Relaxed crystal structures

Sc3Cu4Ga4 (Immm), relaxed in r2SCAN:
{"group": "Immm", "cell": {"a": 4.049, "b": 6.615, "c": 13.163}, "sites": [["Sc", "2a", 0, 0, 0], ["Sc", "4j", 0.5, 0, 0.3758], ["Cu", "8l", 0, 0.3116, 0.3256], ["Ga", "4h", 0, 0.1904, 0.5], ["Ga", "4i", 0, 0, 0.2212]]}

Pr3Cu4Sn4 (Immm), relaxed in r2SCAN:
{"group": "Immm", "cell": {"a": 4.593, "b": 7.027, "c": 15.108}, "sites": [["Pr", "2a", 0, 0, 0], ["Pr", "4j", 0.5, 0, 0.3657], ["Cu", "8l", 0, 0.3193, 0.3332], ["Sn", "4h", 0, 0.1993, 0.5], ["Sn", "4i", 0, 0, 0.2164]]}

Tb3Cu4Ge4 (Immm), relaxed in r2SCAN:
{"group": "Immm", "cell": {"a": 4.191, "b": 6.619, "c": 13.901}, "sites": [["Tb", "2a", 0, 0, 0], ["Tb", "4j", 0.5, 0, 0.3689], ["Cu", "8l", 0, 0.3117, 0.3317], ["Ge", "4h", 0, 0.1905, 0.5], ["Ge", "4i", 0, 0, 0.2166]]}

Zr3Cu4Si4 (Immm), relaxed in r2SCAN:
{"group": "Immm", "cell": {"a": 3.929, "b": 6.366, "c": 13.064}, "sites": [["Zr", "2a", 0, 0, 0], ["Zr", "4j", 0.5, 0, 0.3747], ["Cu", "8l", 0, 0.3082, 0.3305], ["Si", "4h", 0, 0.1907, 0.5], ["Si", "4i", 0, 0, 0.2155]]}

Pr3Cu4Si4 (Immm), relaxed in r2SCAN:
{"group": "Immm", "cell": {"a": 4.293, "b": 6.659, "c": 14.19}, "sites": [["Pr", "2a", 0, 0, 0], ["Pr", "4j", 0.5, 0, 0.3655], ["Cu", "8l", 0, 0.3158, 0.3362], ["Si", "4h", 0, 0.1799, 0.5], ["Si", "4i", 0, 0, 0.2145]]}
